Relaxed crystal structures

Fe3Co3As (R-3m), relaxed in PBEsol:
{"group": "R-3m", "cell": {"a": 19.462, "c": 4.848}, "sites": [["Fe", "18f", 0.1937, 0, 0], ["Co", "18g", 0.1985, 0, 0.5], ["Fe", "18f", 0.3989, 0, 0], ["Co", "18g", 0.401, 0, 0.5], ["Fe", "18h", 0.1301, 0.8699, 0.676], ["Co", "18h", 0.1355, 0.8645, 0.166], ["As", "18h", 0.0671, 0.9329, 0.2816]]}

Fe3Co3B2Sb (P42/mcm), relaxed in PBEsol:
{"group": "P4_2/mcm", "cell": {"a": 9.835, "c": 4.12}, "sites": [["Co", "8n", 0.418, 0.0819, 0], ["Fe", "8n", 0.332, 0.8386, 0], ["Co", "4i", 0.3305, 0.3305, 0], ["Fe", "4j", 0.4177, 0.4177, 0.5], ["B", "8m", 0.2512, 0.5, 0.25], ["Sb", "4i", 0.1463, 0.1463, 0]]}

Fe3Co3B2Te (P42/mcm), relaxed in r2SCAN:
{"group": "P4_2/mcm", "cell": {"a": 10.1, "c": 4.167}, "sites": [["Co", "8n", 0.4194, 0.0824, 0], ["Fe", "8n", 0.3357, 0.8367, 0], ["Co", "4i", 0.3335, 0.3335, 0], ["Fe", "4j", 0.4179, 0.4179, 0.5], ["B", "8m", 0.2525, 0.5, 0.25], ["Te", "4i", 0.1539, 0.1539, 0]]}
